Relaxed crystal structures

NaIrF6 (R-3), relaxed in r2SCAN:
{"group": "R-3", "cell": {"a": 5.196, "c": 14.889}, "sites": [["Na", "3a", 0, 0, 0], ["Ir", "3b", 0, 0, 0.5], ["F", "18f", 0.037, 0.3751, 0.2413]]}

NaRuF6 (R-3), relaxed in r2SCAN:
{"group": "R-3", "cell": {"a": 5.231, "c": 14.733}, "sites": [["Na", "3a", 0, 0, 0], ["Ru", "3b", 0, 0, 0.5], ["F", "18f", 0.0371, 0.3821, 0.2402]]}

Na3CuF6 (P21/c), relaxed in r2SCAN:
{"group": "P2_1/n", "cell": {"a": 5.402, "b": 5.674, "c": 7.79, "beta": 90.41}, "sites": [["Cu", "2a", 0, 0, 0], ["Na", "2d", 0, 0, 0.5], ["Na", "4e", 0.5203, 0.9361, 0.2455], ["F", "4e", 0.1184, 0.0532, 0.2259], ["F", "4e", 0.7161, 0.178, 0.0531], ["F", "4e", 0.1678, 0.2766, 0.9289]]}

Na2AgF4 (P21/c), relaxed in r2SCAN:
{"group": "P2_1/c", "cell": {"a": 3.425, "b": 9.467, "c": 5.777, "beta": 93.02}, "sites": [["Ag", "2a", 0, 0, 0], ["Na", "4e", 0.4865, 0.3178, 0.0805], ["F", "4e", 0.441, 0.0467, 0.2559], ["F", "4e", -0.0077, 0.2058, 0.8618]]}

Na5Ag2F8 (Immm), relaxed in r2SCAN:
{"group": "Immm", "cell": {"a": 6.452, "b": 6.472, "c": 9.656}, "sites": [["Ag", "2a", 0, 0, 0], ["Ag", "2c", 0.5, 0.5, 0], ["Na", "2b", 0.5, 0, 0], ["Na", "8k", 0.25, 0.25, 0.25], ["F", "8n", 0.2442, 0.2326, 0], ["F", "4i", 0, 0, 0.2627], ["F", "4j", 0.5, 0, 0.2283]]}

NaAg2F6 (C2/c), relaxed in r2SCAN:
{"group": "C2/c", "cell": {"a": 5.281, "b": 16.204, "c": 5.641, "beta": 92.13}, "sites": [["Ag", "4e", 0, 0.9172, 0.25], ["Ag", "4e", 0, 0.5885, 0.25], ["Na", "4e", 0, 0.2509, 0.25], ["F", "8f", 0.2072, 0.8356, 0.0701], ["F", "8f", 0.2609, 1.0049, 0.1047], ["F", "8f", 0.2978, 0.17, 0.0805]]}

NaAgF3 (Cc), relaxed in r2SCAN:
{"group": "Cc", "cell": {"a": 9.856, "b": 5.706, "c": 6.273, "beta": 125.29}, "sites": [["Na", "4a", 0, 0.2463, 0], ["Ag", "4a", 0.2008, 0.2529, 0.6083], ["F", "4a", 0.1229, 0.0303, 0.8533], ["F", "4a", 0.2534, 0.4325, 0.3073], ["F", "4a", 0.4514, 0.1193, 0.8327]]}

NaAg2F4 (I4/mmm), relaxed in r2SCAN:
{"group": "I4/mmm", "cell": {"a": 4.768, "c": 8.763}, "sites": [["Na", "2a", 0, 0, 0], ["Ag", "4d", 0, 0.5, 0.25], ["F", "4c", 0, 0.5, 0], ["F", "4e", 0, 0, 0.2472]]}

Na2Ag5F8 (C2/m), relaxed in r2SCAN:
{"group": "C2/m", "cell": {"a": 11.512, "b": 6.256, "c": 6.265, "beta": 102.79}, "sites": [["Ag", "2a", 0, 0, 0], ["Ag", "4f", 0.25, 0.25, 0.5], ["Ag", "2c", 0, 0, 0.5], ["Ag", "2d", 0, 0.5, 0.5], ["Na", "4e", 0.25, 0.25, 0], ["F", "8j", 0.104, 0.2342, 0.204], ["F", "4i", 0.8394, 0, 0.2385], ["F", "4i", 0.8368, 0.5, 0.2542]]}

Na4Ag3F8 (Cmmm), relaxed in r2SCAN:
{"group": "Cmmm", "cell": {"a": 6.696, "b": 9.663, "c": 6.464}, "sites": [["Na", "8m", 0.25, 0.25, 0.2566], ["Ag", "2a", 0, 0, 0], ["Ag", "2b", 0.5, 0, 0], ["Ag", "2c", 0.5, 0, 0.5], ["F", "4i", 0, 0.2544, 0], ["F", "4j", 0, 0.2734, 0.5], ["F", "8o", 0.2308, 0, 0.2429]]}

NaAg2F6 (P1), relaxed in r2SCAN:
{"group": "P1", "cell": {"a": 5.694, "b": 5.711, "c": 6.086, "alpha": 121, "beta": 119.54, "gamma": 59.25}, "sites": [["Na", "1a", 0.754, 0.246, 0], ["Ag", "1a", 0.9657, 0.4592, 0.6312], ["Ag", "1a", 0.4605, 0.9572, 0.1253], ["F", "1a", 0.123, 0.1913, 0.9013], ["F", "1a", 0.1887, 0.1438, 0.3746], ["F", "1a", 0.7775, 0.7072, 0.3382], ["F", "1a", 0.7265, 0.801, 0.8708], ["F", "1a", 0.3125, 0.5899, 0.8789], ["F", "1a", 0.6412, 0.2999, 0.3639]]}

NaAg2F6 (P1), relaxed in HSE06:
{"group": "P1", "cell": {"a": 5.776, "b": 5.879, "c": 6.373, "alpha": 123.6, "beta": 120.33, "gamma": 58.95}, "sites": [["Na", "1a", 0.754, 0.246, 0], ["Ag", "1a", 0.9625, 0.4502, 0.6228], ["Ag", "1a", 0.4561, 0.9488, 0.1186], ["F", "1a", 0.1196, 0.1703, 0.9069], ["F", "1a", 0.1591, 0.1305, 0.3744], ["F", "1a", 0.7724, 0.7013, 0.3103], ["F", "1a", 0.7522, 0.788, 0.8578], ["F", "1a", 0.307, 0.5466, 0.8551], ["F", "1a", 0.6307, 0.3369, 0.3763]]}

NaAgF3 (Cc), relaxed in HSE06:
{"group": "Cc", "cell": {"a": 9.98, "b": 5.764, "c": 6.47, "beta": 126.6}, "sites": [["Na", "4a", 0, 0.2443, 0], ["Ag", "4a", 0.1996, 0.2547, 0.6087], ["F", "4a", 0.1214, 0.0231, 0.8626], ["F", "4a", 0.2533, 0.4376, 0.3031], ["F", "4a", 0.4497, 0.1171, 0.8359]]}
